Relaxed structures: MoRu4Al3

In MoRu4Al3, every Mo atom was replaced by Nb, Ta or W. Each began in the structure of MoRu4Al3, and the atoms and the lattice relaxed within its symmetry.

MoRu4Al3 (Cmmm), relaxed in r2SCAN (VASP):
{"group": "Cmmm", "cell": {"a": 6.015, "b": 12.063, "c": 6.024}, "sites": [["Al", "4i", 0, 0.1242, 0], ["Al", "4j", 0, 0.1262, 0.5], ["Al", "4j", 0, 0.378, 0.5], ["Mo", "4i", 0, 0.3719, 0], ["Ru", "8m", 0.25, 0.25, 0.2525], ["Ru", "8o", 0.2495, 0, 0.2503]]}

MoRu4Al3 (Cmmm), relaxed in PBEsol (VASP):
{"group": "Cmmm", "cell": {"a": 5.991, "b": 12.011, "c": 6.008}, "sites": [["Al", "4i", 0, 0.1248, 0], ["Al", "4j", 0, 0.126, 0.5], ["Al", "4j", 0, 0.3779, 0.5], ["Mo", "4i", 0, 0.3721, 0], ["Ru", "8m", 0.25, 0.25, 0.2529], ["Ru", "8o", 0.2493, 0, 0.2501]]}

NbRu4Al3 (Cmmm), relaxed in r2SCAN (VASP):
{"group": "Cmmm", "cell": {"a": 6.049, "b": 12.166, "c": 6.051}, "sites": [["Al", "4i", 0, 0.3743, 0], ["Al", "4j", 0, 0.1207, 0.5], ["Al", "4j", 0, 0.3738, 0.5], ["Nb", "4i", 0, 0.1279, 0], ["Ru", "8m", 0.25, 0.25, 0.2581], ["Ru", "8o", 0.2454, 0.5, 0.2524]]}

NbRu4Al3 (Cmmm), relaxed in PBEsol (VASP):
{"group": "Cmmm", "cell": {"a": 6.024, "b": 12.131, "c": 6.025}, "sites": [["Al", "4i", 0, 0.1261, 0], ["Al", "4j", 0, 0.1259, 0.5], ["Al", "4j", 0, 0.379, 0.5], ["Nb", "4i", 0, 0.3723, 0], ["Ru", "8m", 0.25, 0.25, 0.258], ["Ru", "8o", 0.2456, 0, 0.2521]]}

TaRu4Al3 (Cmmm), relaxed in PBEsol (VASP):
{"group": "Cmmm", "cell": {"a": 6.027, "b": 12.135, "c": 6.025}, "sites": [["Al", "4i", 0, 0.374, 0], ["Al", "4j", 0, 0.121, 0.5], ["Al", "4j", 0, 0.3736, 0.5], ["Ru", "8m", 0.25, 0.25, 0.2576], ["Ru", "8o", 0.2451, 0.5, 0.2526], ["Ta", "4i", 0, 0.1273, 0]]}
